Relaxed structures from a DFT study of Gd on Ge's site in GeSi3 (P-4m2)

They can include metastable forms and reference structures, such as a clean host or a free molecule. Learned potentials proposed many of the starting structures, and made any amorphous part.

A periodic cell (GdGe11Si36, charge -1), relaxed in r2SCAN:
48
Lattice="-3.8855 -7.7711 -5.4926 3.8855 -7.7711 5.4926 -7.7711 3.8855 5.4926" pbc="T T T"
Gd -3.54 -7.152 -4.882
Si -5.895 -5.912 -2.768
Si -1.977 -9.789 -2.739
Si -1.958 -11.727 -1.445
Si -5.843 -7.85 -1.432
Si -1.938 -7.814 -1.439
Si -5.835 -3.941 -1.444
Si -1.952 -3.858 -1.383
Ge -3.88 -7.784 -0.052
Ge -7.825 -3.91 -0.059
Ge -3.914 -3.917 0.011
Ge -0.008 -3.869 0.005
Si -3.856 -9.732 1.317
Si -7.79 -1.959 1.344
Si 0.028 -9.774 1.378
Si -7.83 -5.855 1.363
Si -3.898 -5.864 1.386
Si 0.004 -5.839 1.351
Si -3.894 -1.955 1.377
Si -0.044 -2.013 1.446
Si -0.019 -12.485 2.191
Si -5.789 -9.747 2.631
Si -1.938 -9.769 2.7
Si -5.865 -5.856 2.694
Si -1.94 -5.884 2.715
Si 1.927 -5.904 2.73
Si -5.847 -1.966 2.707
Si 1.954 -9.686 2.779
Si -1.967 -2.043 2.763
Si -9.641 -1.917 2.805
Si -5.855 -11.691 3.917
Si -5.812 -7.823 3.995
Si -1.938 -7.829 4.048
Si -5.85 -3.917 4.04
Si -5.864 -0.018 4.048
Si -1.988 -3.968 4.086
Si 2.124 -7.766 4.168
Ge -7.757 -7.824 5.388
Ge -3.898 -7.792 5.444
Ge 0.048 -7.827 5.393
Ge -7.769 -3.909 5.48
Ge -3.925 -3.938 5.482
Ge -0.009 -3.931 5.456
Ge -3.921 -0.03 5.454
Si -0.017 -5.904 6.808
Si -3.924 -5.876 6.873
Si -3.908 -1.971 6.855
Si -1.938 -5.88 8.156

A periodic cell (GdGe11Si36, charge +1), relaxed in r2SCAN:
48
Lattice="-3.8855 -7.7711 -5.4926 3.8855 -7.7711 5.4926 -7.7711 3.8855 5.4926" pbc="T T T"
Gd -3.784 -7.646 -4.555
Si -5.895 -5.787 -2.746
Si -1.977 -7.782 -1.465
Si -1.991 -11.693 -1.433
Si -5.796 -7.783 -1.448
Si -5.852 -3.851 -1.397
Si -1.938 -3.854 -1.407
Ge -7.835 -3.882 -0.052
Ge -3.879 -7.787 -0.025
Ge -3.883 -3.894 -0.029
Si -7.767 -5.838 1.331
Si -7.771 -1.933 1.335
Si -3.901 -1.942 1.332
Si -3.891 -9.724 1.373
Si 0.01 -9.721 1.398
Si 0.018 -5.91 1.394
Si -3.878 -5.832 1.351
Si -0.019 -2.498 1.568
Si -0.006 -12.816 1.776
Si -5.829 -9.745 2.71
Si -1.956 -9.711 2.714
Si -9.691 -5.881 2.715
Si -5.824 -5.828 2.68
Si -1.947 -5.832 2.707
Si -5.83 -1.957 2.682
Si -1.99 -1.988 2.726
Si -9.656 -1.886 2.748
Si -5.78 -7.775 3.993
Si -5.821 -3.895 4.031
Si -5.789 -0.012 3.995
Si -5.966 -11.641 4.101
Si -1.947 -7.77 4.053
Si -1.967 -3.92 4.093
Si 2.095 -7.769 4.195
Ge -7.752 -7.707 5.305
Ge 0.014 -7.768 5.42
Ge -7.759 -3.917 5.434
Ge -7.729 -0.16 5.357
Ge -3.888 -0.021 5.439
Ge -3.891 -7.76 5.452
Ge -3.911 -3.902 5.48
Ge -0.019 -3.888 5.479
Si -3.894 -5.845 6.871
Si -0.042 -5.841 6.85
Si -3.883 -1.951 6.858
Si -1.962 -5.797 8.228
Si -5.804 -1.997 8.239
Si -5.8 -5.786 8.255

A periodic cell (GdGe11Si36, atomic moments summing to 0.5 μB), relaxed in r2SCAN:
48
Lattice="-3.8855 -7.7711 -5.4926 3.8855 -7.7711 5.4926 -7.7711 3.8855 5.4926" pbc="T T T"
Gd -3.513 -7.315 -4.801
Si -1.975 -9.772 -2.754
Si -5.914 -5.866 -2.747
Si -1.982 -11.707 -1.441
Si -5.832 -7.827 -1.431
Si -1.951 -7.793 -1.447
Si -5.856 -3.904 -1.419
Si -1.931 -3.841 -1.37
Ge -3.88 -7.779 -0.045
Ge -7.839 -3.903 -0.047
Ge -3.907 -3.906 -0.003
Si -3.862 -9.725 1.324
Si -7.789 -1.939 1.34
Si 0.027 -9.777 1.391
Si -7.823 -5.858 1.354
Si -3.895 -5.854 1.374
Si 0.011 -5.88 1.376
Si -3.904 -1.952 1.367
Si -0.06 -2.156 1.459
Si -0.023 -12.602 2.053
Si -5.801 -9.729 2.632
Si -1.946 -9.748 2.704
Si -1.944 -5.865 2.717
Si 1.941 -5.897 2.744
Si -5.859 -5.846 2.689
Si -5.851 -1.967 2.704
Si 1.967 -9.672 2.79
Si -1.987 -2.025 2.758
Si -9.638 -1.884 2.806
Si -5.85 -11.666 3.919
Si -5.804 -7.807 3.994
Si -5.846 -3.915 4.042
Si -5.844 -0.017 4.029
Si -1.932 -7.809 4.05
Si -1.993 -3.948 4.094
Si 2.138 -7.758 4.202
Ge -7.763 -7.82 5.354
Ge -3.893 -7.78 5.438
Ge 0.049 -7.814 5.403
Ge -3.916 -0.032 5.445
Ge -7.767 -3.921 5.47
Ge -3.928 -3.932 5.486
Ge -0.022 -3.919 5.464
Ge -7.752 -0.064 5.471
Si -0.025 -5.887 6.812
Si -3.921 -5.871 6.871
Si -3.909 -1.965 6.853
Si -1.946 -5.864 8.162

A periodic cell (GdGe11Si36, charge -2, atomic moments summing to 0.4 μB), relaxed in r2SCAN:
48
Lattice="-3.8855 -7.7711 -5.4926 3.8855 -7.7711 5.4926 -7.7711 3.8855 5.4926" pbc="T T T"
Gd -3.628 -7.033 -4.816
Si -1.99 -9.779 -2.757
Si -5.87 -5.95 -2.782
Si -1.957 -11.716 -1.454
Si -1.955 -7.805 -1.463
Si -5.818 -3.957 -1.458
Si -5.855 -7.853 -1.437
Si -1.945 -3.845 -1.397
Ge -3.89 -7.794 -0.056
Ge -7.816 -3.936 -0.07
Ge -0.015 -7.797 -0.021
Ge -3.898 -3.912 0.006
Ge -0.006 -3.86 0.006
Si -3.864 -9.734 1.327
Si -0.004 -5.84 1.342
Si -7.778 -1.985 1.343
Si 0.032 -9.781 1.375
Si -7.826 -5.873 1.364
Si -3.897 -5.866 1.378
Si -3.879 -1.967 1.389
Si -0.027 -1.941 1.374
Si 0.014 -12.425 2.193
Si -5.794 -9.79 2.66
Si -1.935 -9.77 2.701
Si -5.855 -5.865 2.685
Si -1.942 -5.885 2.714
Si 1.909 -5.912 2.74
Si -5.835 -1.968 2.708
Si -1.93 -2.037 2.742
Si 1.952 -9.671 2.772
Si -9.616 -1.905 2.8
Si -5.915 -11.713 4
Si -5.802 -7.832 3.975
Si -1.94 -7.831 4.048
Si -5.853 -3.924 4.036
Si -1.982 -3.962 4.074
Si -5.856 -0.022 4.055
Si 2.118 -7.763 4.176
Ge -7.74 -7.803 5.364
Ge -3.9 -7.812 5.444
Ge 0.041 -7.833 5.404
Ge -3.923 -3.948 5.477
Ge -0.006 -3.937 5.462
Ge -3.915 -0.062 5.475
Si -0.018 -5.91 6.829
Si -3.924 -5.887 6.871
Si -3.918 -1.997 6.879
Si -1.946 -5.867 8.176

A periodic cell (GdGe11Si36, charge +1), relaxed in r2SCAN:
48
Lattice="-3.8855 -7.7711 -5.4926 3.8855 -7.7711 5.4926 -7.7711 3.8855 5.4926" pbc="T T T"
Si -5.811 -5.806 -2.77
Si -1.928 -9.718 -2.661
Si -1.986 -5.763 -2.738
Si -1.948 -11.71 -1.373
Si -5.846 -7.711 -1.391
Si -1.945 -7.708 -1.418
Si -5.83 -3.871 -1.429
Si -1.992 -3.845 -1.397
Ge -0.018 -11.725 0.031
Ge -0.024 -7.79 0.01
Ge -3.878 -7.717 -0.037
Ge -3.911 -3.867 0.019
Ge -0.037 -3.905 -0.015
Ge -7.758 -3.82 0.01
Gd -11.024 -4.523 0.06
Si -3.872 -9.654 1.35
Si 0.002 -13.704 1.378
Si -0.02 -9.753 1.382
Si -0.013 -5.855 1.42
Si -7.817 -5.805 1.38
Si -3.918 -5.807 1.398
Si -7.832 -1.865 1.395
Si -3.945 -1.907 1.366
Si -0.121 -2.492 1.899
Si -5.846 -9.51 2.615
Si -1.956 -9.686 2.734
Si 1.895 -9.685 2.745
Si -5.867 -5.761 2.747
Si -1.974 -5.806 2.746
Si -5.88 -1.878 2.729
Si 1.923 -5.864 2.771
Si -2.128 -1.923 2.859
Si -5.384 -11.505 3.635
Si -1.928 -7.754 4.073
Si 2.089 -7.796 4.12
Si -5.866 -7.697 4.096
Si -2.015 -3.899 4.142
Si -5.87 -3.819 4.08
Si -5.843 0.074 4.078
Ge 0.067 -7.769 5.422
Ge -3.886 -7.73 5.454
Ge -3.956 -3.879 5.523
Ge -0.028 -3.871 5.499
Ge -3.914 0.032 5.482
Si 0.043 -5.85 6.84
Si -3.946 -5.825 6.889
Si -3.953 -1.91 6.868
Si -1.932 -5.806 8.136

A periodic cell (GdGe11Si36, atomic moments summing to 0.5 μB), relaxed in r2SCAN:
48
Lattice="-3.8855 -7.7711 -5.4926 3.8855 -7.7711 5.4926 -7.7711 3.8855 5.4926" pbc="T T T"
Si -1.947 -9.773 -2.717
Si -5.919 -5.944 -2.71
Si -1.938 -11.716 -1.411
Si -5.82 -7.874 -1.383
Si -1.913 -7.817 -1.397
Si -5.791 -3.951 -1.426
Si -1.9 -3.85 -1.346
Ge -3.859 -7.802 -0.005
Ge -7.782 -3.95 -0.023
Ge -3.869 -3.931 0.035
Si -3.842 -9.753 1.366
Si 0.051 -9.698 1.404
Si -7.799 -5.894 1.392
Si -3.876 -5.882 1.415
Si 0.026 -5.793 1.389
Si -7.77 -1.982 1.365
Si -3.869 -1.974 1.399
Si 0.003 -1.882 1.436
Si -0.038 -12.665 2.158
Si -5.797 -9.796 2.68
Si -1.912 -9.77 2.728
Si -5.845 -5.901 2.727
Si -1.917 -5.885 2.742
Si -5.825 -2.017 2.734
Si 1.943 -5.894 2.756
Si -1.93 -2.029 2.766
Si -9.624 -1.925 2.844
Si -5.687 -11.825 3.851
Si -5.801 -7.863 4.053
Si -1.895 -7.838 4.07
Si -5.827 -3.958 4.07
Si -1.954 -3.96 4.097
Si -5.832 -0.074 4.074
Si 2.145 -7.782 4.155
Ge 0.098 -7.859 5.408
Ge -7.751 -7.755 5.462
Ge -3.862 -7.824 5.454
Ge -3.894 -3.959 5.494
Ge -7.741 -3.857 5.505
Ge 0.008 -3.939 5.484
Ge -3.896 -0.069 5.488
Ge -7.733 0.075 5.533
Gd -7.288 -10.935 5.882
Si 0.018 -5.933 6.797
Si -3.899 -5.908 6.868
Si -3.898 -2.008 6.883
Si -1.903 -5.993 8.122
Si -5.788 -5.815 8.275

A periodic cell (GdGe11Si36, charge -1), relaxed in r2SCAN:
48
Lattice="-3.8855 -7.7711 -5.4926 3.8855 -7.7711 5.4926 -7.7711 3.8855 5.4926" pbc="T T T"
Si -1.95 -9.815 -2.717
Si -5.896 -5.832 -2.673
Si -1.974 -11.768 -1.435
Si -5.825 -7.831 -1.413
Si -1.938 -7.847 -1.422
Si -5.86 -3.893 -1.355
Si -1.985 -3.914 -1.433
Ge -3.871 -7.784 -0.011
Ge -7.833 -3.898 0
Ge -3.893 -3.902 0.026
Ge -0.037 -3.86 -0.028
Gd -0.347 -14.897 0.586
Si -0.022 -9.807 1.325
Si -0.027 -5.821 1.318
Si -3.876 -9.728 1.38
Si -7.797 -5.852 1.397
Si -3.885 -5.848 1.407
Si -7.765 -1.961 1.379
Si 0.039 -1.993 1.414
Si -3.859 -1.945 1.398
Si 0.025 -12.485 2.192
Si -5.812 -9.77 2.718
Si -1.933 -9.763 2.731
Si -1.928 -5.859 2.732
Si -5.84 -5.843 2.722
Si -1.909 -2.017 2.749
Si -5.819 -1.937 2.726
Si -9.658 -2.006 2.762
Si 1.965 -7.854 3.928
Si -5.804 -7.809 4.013
Si -1.935 -7.807 4.066
Si -5.836 -3.895 4.053
Si -1.966 -3.936 4.096
Si -5.855 0.004 4.074
Si -5.981 -11.617 4.181
Ge -7.766 -7.854 5.372
Ge 0.04 -7.794 5.441
Ge -3.887 -7.793 5.466
Ge -7.771 -3.911 5.475
Ge -3.911 -3.921 5.49
Ge -0.006 -3.912 5.494
Ge -3.909 -0.02 5.478
Si -3.897 -5.862 6.884
Si -0.037 -5.849 6.895
Si -3.892 -1.966 6.873
Si -5.879 -5.907 8.156
Si -5.882 -2.007 8.159
Si -1.983 -5.787 8.29

A periodic cell (GdGe11Si36, charge -1), relaxed in r2SCAN:
48
Lattice="-3.8855 -7.7711 -5.4926 3.8855 -7.7711 5.4926 -7.7711 3.8855 5.4926" pbc="T T T"
Si -5.834 -5.757 -2.744
Si -1.944 -5.744 -2.744
Si -1.926 -7.704 -1.452
Si -1.975 -11.675 -1.442
Si -5.826 -7.707 -1.425
Si -5.839 -3.831 -1.413
Si -1.944 -3.819 -1.422
Ge -7.807 -3.841 -0.055
Ge -0.041 -11.734 -0.026
Ge -3.86 -7.745 -0.047
Ge -3.882 -3.863 -0.012
Gd 0.18 -0.666 0.45
Si -0.005 -9.764 1.324
Si -3.875 -9.683 1.344
Si -7.778 -5.792 1.349
Si 0.009 -5.817 1.349
Si -0.004 -13.594 1.441
Si -3.886 -5.818 1.375
Si -7.805 -1.91 1.368
Si -3.908 -1.902 1.351
Si -0.018 -3.003 2.191
Si -1.936 -9.688 2.699
Si 1.899 -9.692 2.702
Si -5.811 -9.65 2.664
Si -5.842 -5.798 2.724
Si -1.935 -5.803 2.708
Si -5.848 -1.902 2.708
Si -9.654 -5.801 2.782
Si -2.026 -1.903 2.776
Si -5.801 -11.59 3.931
Si -1.951 -7.747 4.037
Si -5.793 0.069 4.016
Si -5.86 -7.755 4.062
Si 2.007 -7.793 4.053
Si -5.826 -3.851 4.056
Si -1.968 -3.874 4.08
Ge 0.027 -7.758 5.395
Ge -3.899 -7.747 5.447
Ge -7.749 0.044 5.416
Ge -7.764 -3.903 5.464
Ge -3.907 -3.897 5.499
Ge -0.015 -3.878 5.477
Ge -3.887 0.016 5.472
Si 0.026 -5.84 6.832
Si -3.906 -5.838 6.886
Si -3.903 -1.934 6.868
Si -1.898 -5.777 8.158
Si -5.837 -1.964 8.22

A periodic cell (GdGe23Si72, atomic moments summing to 0.5 μB), relaxed in r2SCAN:
96
Lattice="7.7711 0 -10.9852 3.8855 11.6566 -5.4926 7.7711 3.8855 10.9852" pbc="T T T"
Si 9.733 9.687 -13.726
Si 9.725 7.758 -12.389
Si 9.707 11.612 -12.357
Si 13.606 11.635 -12.357
Ge 7.794 7.777 -11.018
Ge 11.658 7.773 -10.978
Ge 11.655 11.666 -10.968
Gd 8.252 0.712 -10.694
Si 11.656 5.843 -9.564
Si 7.773 5.868 -9.571
Si 7.803 9.694 -9.616
Si 11.662 9.722 -9.57
Si 15.577 13.623 -9.535
Si 7.714 2.815 -8.91
Si 9.715 5.831 -8.227
Si 9.713 9.716 -8.235
Si 13.605 9.721 -8.229
Si 9.778 1.967 -8.146
Si 6.024 11.545 -7.162
Si 5.808 3.877 -6.87
Si 5.821 7.739 -6.878
Si 9.713 7.782 -6.887
Si 13.6 7.78 -6.887
Si 9.735 11.663 -6.884
Si 13.615 11.664 -6.881
Si 9.739 3.923 -6.83
Ge 3.878 0.006 -5.468
Ge 3.879 3.934 -5.454
Ge 7.763 3.886 -5.469
Ge 3.892 7.822 -5.456
Ge 7.77 7.766 -5.49
Ge 11.656 7.784 -5.491
Ge 7.771 11.631 -5.507
Ge 11.673 11.668 -5.481
Ge 15.558 11.669 -5.481
Ge 11.683 3.91 -5.438
Si 7.781 1.95 -4.062
Si 3.912 1.977 -4.093
Si 7.773 5.837 -4.068
Si 3.891 5.875 -4.064
Si 11.663 5.867 -4.069
Si 7.748 9.705 -4.074
Si 11.654 9.726 -4.082
Si 15.543 9.721 -4.085
Si 3.884 9.802 -4.082
Si 11.657 13.616 -4.079
Si 15.557 13.619 -4.08
Si 9.729 1.949 -2.729
Si 5.834 1.95 -2.726
Si 1.945 5.824 -2.748
Si 5.831 5.84 -2.725
Si 9.719 5.83 -2.733
Si 13.59 5.808 -2.734
Si 5.805 9.688 -2.725
Si 9.704 9.712 -2.748
Si 13.601 9.722 -2.744
Si 9.708 13.594 -2.739
Si 13.607 13.609 -2.746
Si 1.972 3.867 -1.409
Si 5.844 3.898 -1.386
Si 9.732 3.892 -1.384
Si 5.85 7.772 -1.362
Si 9.71 7.777 -1.391
Si 13.573 7.769 -1.419
Si 9.704 11.651 -1.399
Si 13.603 11.668 -1.403
Si 13.731 3.931 -1.319
Ge 3.897 3.899 0.01
Ge 7.787 3.9 0.014
Ge 11.705 3.885 -0.022
Ge 7.785 7.776 0.034
Ge 11.654 7.782 0.01
Ge 15.533 7.841 -0.045
Ge 7.784 11.679 0.031
Ge 11.652 11.654 -0.011
Si 3.882 1.946 1.389
Si 7.777 5.838 1.432
Si 11.626 5.824 1.386
Si 7.782 9.731 1.427
Si 11.653 9.728 1.413
Si 11.641 13.592 1.396
Si 13.629 13.469 2.646
Si 13.595 9.692 2.75
Si 5.828 5.828 2.76
Si 9.716 5.837 2.769
Si 13.484 5.791 2.817
Si 9.723 9.737 2.77
Si 9.744 13.65 2.802
Si 5.823 3.888 4.103
Si 9.721 3.892 4.102
Si 9.724 7.792 4.108
Si 9.736 11.687 4.113
Ge 7.776 3.883 5.495
Ge 7.774 7.776 5.494
Si 7.754 5.837 6.894
Si 9.729 5.817 8.193

A periodic cell (GdGe23Si72, charge -1), relaxed in r2SCAN:
96
Lattice="7.7711 0 -10.9852 3.8855 11.6566 -5.4926 7.7711 3.8855 10.9852" pbc="T T T"
Si 9.734 9.657 -13.708
Si 9.691 7.742 -12.363
Si 9.722 11.612 -12.386
Si 13.612 11.627 -12.366
Ge 7.772 7.764 -10.967
Ge 11.654 7.769 -10.981
Ge 11.659 11.664 -10.974
Gd 8.071 0.699 -10.442
Si 7.775 5.81 -9.577
Si 11.663 5.835 -9.568
Si 7.796 9.71 -9.606
Si 11.663 9.713 -9.577
Si 15.584 13.621 -9.538
Si 7.762 3.07 -8.776
Si 9.793 1.952 -8.164
Si 5.831 5.815 -8.238
Si 9.721 5.823 -8.232
Si 9.718 9.719 -8.237
Si 13.605 9.719 -8.23
Si 13.618 13.602 -8.223
Si 5.829 11.593 -7.02
Si 5.831 3.875 -6.893
Si 9.732 3.902 -6.851
Si 5.828 7.757 -6.899
Si 9.718 7.774 -6.899
Si 13.604 7.776 -6.886
Si 9.721 11.66 -6.889
Si 13.618 11.659 -6.881
Ge 3.903 0.01 -5.486
Ge 3.9 3.922 -5.48
Ge 7.769 3.885 -5.465
Ge 3.902 7.778 -5.472
Ge 7.772 7.766 -5.493
Ge 11.654 7.779 -5.492
Ge 7.742 11.635 -5.535
Ge 11.665 11.664 -5.488
Ge 15.563 11.665 -5.478
Ge 11.679 3.91 -5.446
Si 7.785 1.944 -4.065
Si 3.914 1.973 -4.117
Si 3.886 5.841 -4.07
Si 7.778 5.831 -4.068
Si 11.677 5.856 -4.07
Si 3.871 9.707 -4.072
Si 7.751 9.711 -4.087
Si 11.654 9.72 -4.087
Si 15.546 9.714 -4.086
Si 11.665 13.605 -4.079
Si 15.564 13.613 -4.079
Si 1.993 1.91 -2.784
Si 5.832 1.947 -2.738
Si 1.945 5.819 -2.736
Si 5.831 5.838 -2.728
Si 9.727 5.829 -2.732
Si 13.598 5.81 -2.73
Si 5.808 9.675 -2.729
Si 9.702 9.715 -2.747
Si 13.6 9.727 -2.744
Si 9.718 13.598 -2.737
Si 13.615 13.61 -2.744
Si 1.976 3.849 -1.431
Si 5.833 3.89 -1.393
Si 9.722 3.885 -1.385
Si 5.853 7.764 -1.363
Si 9.72 7.774 -1.392
Si 13.582 7.769 -1.428
Si 9.717 11.653 -1.397
Si 13.612 11.669 -1.4
Si 13.727 3.934 -1.307
Ge 15.546 7.795 -0.073
Ge 3.889 3.888 0.011
Ge 7.775 3.891 0.011
Ge 11.691 3.884 -0.025
Ge 7.791 7.768 0.035
Ge 11.665 7.776 0.012
Ge 7.79 11.676 0.03
Ge 11.664 11.66 -0.001
Si 3.9 1.923 1.386
Si 7.782 5.824 1.429
Si 11.639 5.813 1.391
Si 7.785 9.722 1.423
Si 11.66 9.723 1.411
Si 11.657 13.595 1.408
Si 13.633 13.546 2.692
Si 5.832 5.827 2.761
Si 9.723 5.836 2.768
Si 13.541 5.794 2.775
Si 9.727 9.73 2.766
Si 9.751 13.657 2.809
Si 5.832 3.887 4.107
Si 9.729 3.89 4.101
Si 9.724 7.785 4.108
Si 9.738 11.679 4.104
Ge 7.783 3.886 5.5
Ge 7.776 7.766 5.501
Si 7.779 5.828 6.91

A periodic cell (GdGe23Si72, charge +1), relaxed in r2SCAN:
96
Lattice="7.7711 0 -10.9852 3.8855 11.6566 -5.4926 7.7711 3.8855 10.9852" pbc="T T T"
Gd 11.672 11.713 -15.56
Si 9.743 11.658 -12.39
Si 13.573 11.66 -12.381
Si 9.697 7.753 -12.347
Ge 11.653 7.777 -10.969
Ge 11.655 11.661 -10.959
Si 11.663 5.829 -9.572
Si 7.773 5.877 -9.587
Si 7.761 9.747 -9.563
Si 11.654 9.713 -9.564
Si 15.552 13.605 -9.562
Si 7.773 2.642 -9.251
Si 9.767 1.99 -8.199
Si 9.717 5.835 -8.239
Si 9.708 9.725 -8.231
Si 13.6 9.72 -8.231
Si 5.817 9.768 -8.218
Si 5.81 3.919 -6.854
Si 5.873 7.783 -6.937
Si 9.719 7.777 -6.892
Si 13.595 7.775 -6.89
Si 9.72 11.663 -6.886
Si 13.597 11.662 -6.891
Si 9.739 3.925 -6.842
Si 5.706 11.663 -6.807
Ge 7.771 3.889 -5.478
Ge 11.686 3.901 -5.451
Ge 7.777 7.767 -5.49
Ge 11.658 7.768 -5.485
Ge 7.746 11.661 -5.531
Ge 11.657 11.665 -5.491
Ge 15.538 11.652 -5.489
Si 3.878 1.916 -4.081
Si 7.772 1.952 -4.072
Si 3.882 5.773 -4.092
Si 7.778 5.833 -4.078
Si 11.675 5.842 -4.059
Si 7.783 9.724 -4.111
Si 11.644 9.721 -4.102
Si 15.527 9.71 -4.093
Si 11.648 13.604 -4.089
Si 15.515 13.607 -4.111
Si 3.882 9.112 -3.838
Si 5.827 5.83 -2.751
Si 13.58 9.732 -2.756
Si 17.477 9.728 -2.76
Si 1.943 1.895 -2.728
Si 5.821 1.942 -2.743
Si 9.719 1.948 -2.736
Si 9.721 5.829 -2.736
Si 13.608 5.788 -2.706
Si 5.867 9.682 -2.719
Si 9.711 9.719 -2.744
Si 13.589 13.604 -2.744
Si 17.437 13.571 -2.731
Si 1.988 3.881 -1.448
Si 5.829 3.887 -1.403
Si 9.701 3.889 -1.394
Si 5.836 7.743 -1.362
Si 9.71 7.775 -1.404
Si 13.555 7.778 -1.443
Si 9.712 11.662 -1.407
Si 13.582 11.666 -1.401
Si 13.715 3.888 -1.3
Ge 15.543 7.921 -0.146
Ge 3.889 3.898 0
Ge 7.763 3.888 0.004
Ge 11.671 3.887 -0.036
Ge 7.787 7.758 0.019
Ge 11.649 7.782 0
Ge 7.777 11.668 -0.002
Ge 11.646 11.67 0.009
Ge 15.512 11.709 0.014
Si 3.901 1.941 1.38
Si 7.771 5.818 1.416
Si 11.629 5.826 1.378
Si 7.754 9.712 1.391
Si 11.644 9.721 1.397
Si 11.65 13.606 1.42
Si 9.697 9.709 2.732
Si 13.593 9.711 2.73
Si 5.825 1.953 2.753
Si 5.832 5.831 2.759
Si 9.712 5.827 2.757
Si 13.543 5.869 2.771
Si 9.721 13.645 2.781
Si 5.832 3.89 4.101
Si 9.699 3.885 4.091
Si 9.694 7.772 4.089
Si 9.672 11.658 4.052
Ge 11.658 11.497 5.355
Ge 7.768 3.892 5.511
Ge 11.651 3.886 5.471
Ge 11.624 7.727 5.505
Ge 7.761 7.762 5.501
Si 7.769 5.83 6.919

A periodic cell (GdGe23Si72, charge -1), relaxed in r2SCAN:
96
Lattice="7.7711 0 -10.9852 3.8855 11.6566 -5.4926 7.7711 3.8855 10.9852" pbc="T T T"
Si 9.751 9.663 -13.736
Si 9.685 7.768 -12.355
Si 9.706 11.614 -12.383
Si 13.586 11.586 -12.398
Ge 11.651 7.75 -10.984
Ge 7.748 7.79 -10.954
Ge 11.652 11.645 -10.982
Gd 7.43 0.681 -10.456
Si 7.757 5.803 -9.596
Si 11.648 5.818 -9.575
Si 11.643 9.698 -9.583
Si 15.522 13.561 -9.613
Si 7.723 9.735 -9.547
Si 7.797 3.048 -8.791
Si 9.701 5.795 -8.251
Si 9.692 9.701 -8.251
Si 9.781 1.875 -8.226
Si 13.591 9.698 -8.243
Si 5.791 9.765 -8.183
Si 13.601 13.577 -8.241
Si 9.707 3.847 -6.905
Si 5.802 3.903 -6.854
Si 5.812 7.772 -6.905
Si 9.69 7.754 -6.921
Si 13.589 7.756 -6.9
Si 9.7 11.631 -6.889
Si 13.597 11.641 -6.892
Si 5.681 11.692 -6.788
Ge 7.773 3.865 -5.477
Ge 11.645 3.877 -5.481
Ge 3.881 7.773 -5.487
Ge 7.759 7.756 -5.499
Ge 11.628 7.768 -5.524
Ge 7.731 11.632 -5.524
Ge 11.649 11.644 -5.498
Ge 15.544 11.642 -5.495
Ge 3.862 3.899 -5.444
Si 3.875 1.939 -4.088
Si 7.761 1.931 -4.071
Si 7.765 5.819 -4.082
Si 11.634 5.844 -4.116
Si 3.862 5.853 -4.067
Si 3.926 9.705 -4.084
Si 7.757 9.704 -4.091
Si 11.648 9.701 -4.098
Si 15.543 9.701 -4.091
Si 11.662 13.589 -4.091
Si 15.571 13.592 -4.094
Si 13.563 5.796 -2.8
Si 9.705 9.694 -2.757
Si 13.595 9.691 -2.758
Si 13.614 13.578 -2.761
Si 1.947 1.888 -2.749
Si 5.813 1.91 -2.741
Si 5.817 5.804 -2.743
Si 9.711 5.817 -2.749
Si 5.822 9.633 -2.733
Si 17.474 9.724 -2.734
Si 9.718 13.583 -2.75
Si 13.584 3.817 -1.552
Si 1.965 3.862 -1.448
Si 5.816 3.862 -1.406
Si 9.705 3.873 -1.405
Si 5.842 7.726 -1.373
Si 13.571 7.731 -1.437
Si 9.707 7.758 -1.4
Si 9.708 11.639 -1.411
Si 13.606 11.642 -1.41
Ge 11.684 3.856 -0.052
Ge 15.548 7.78 -0.089
Ge 3.876 3.871 0
Ge 7.762 3.868 -0.007
Ge 7.778 7.738 0.022
Ge 11.653 7.767 -0.001
Ge 7.754 11.619 -0.023
Ge 11.658 11.642 -0.016
Ge 15.527 15.531 0.013
Si 3.91 1.912 1.381
Si 7.776 5.802 1.418
Si 11.652 5.807 1.379
Si 7.768 9.695 1.409
Si 11.653 9.714 1.406
Si 11.658 13.579 1.401
Si 5.824 5.802 2.749
Si 9.71 9.689 2.749
Si 13.593 9.706 2.745
Si 9.683 13.525 2.683
Si 9.72 5.797 2.754
Si 13.526 5.834 2.821
Si 5.819 3.868 4.099
Si 9.712 3.858 4.094
Si 9.717 7.753 4.096
Si 9.717 11.634 4.089
Ge 7.766 3.867 5.492
Ge 7.764 7.753 5.483
Si 7.772 5.82 6.891
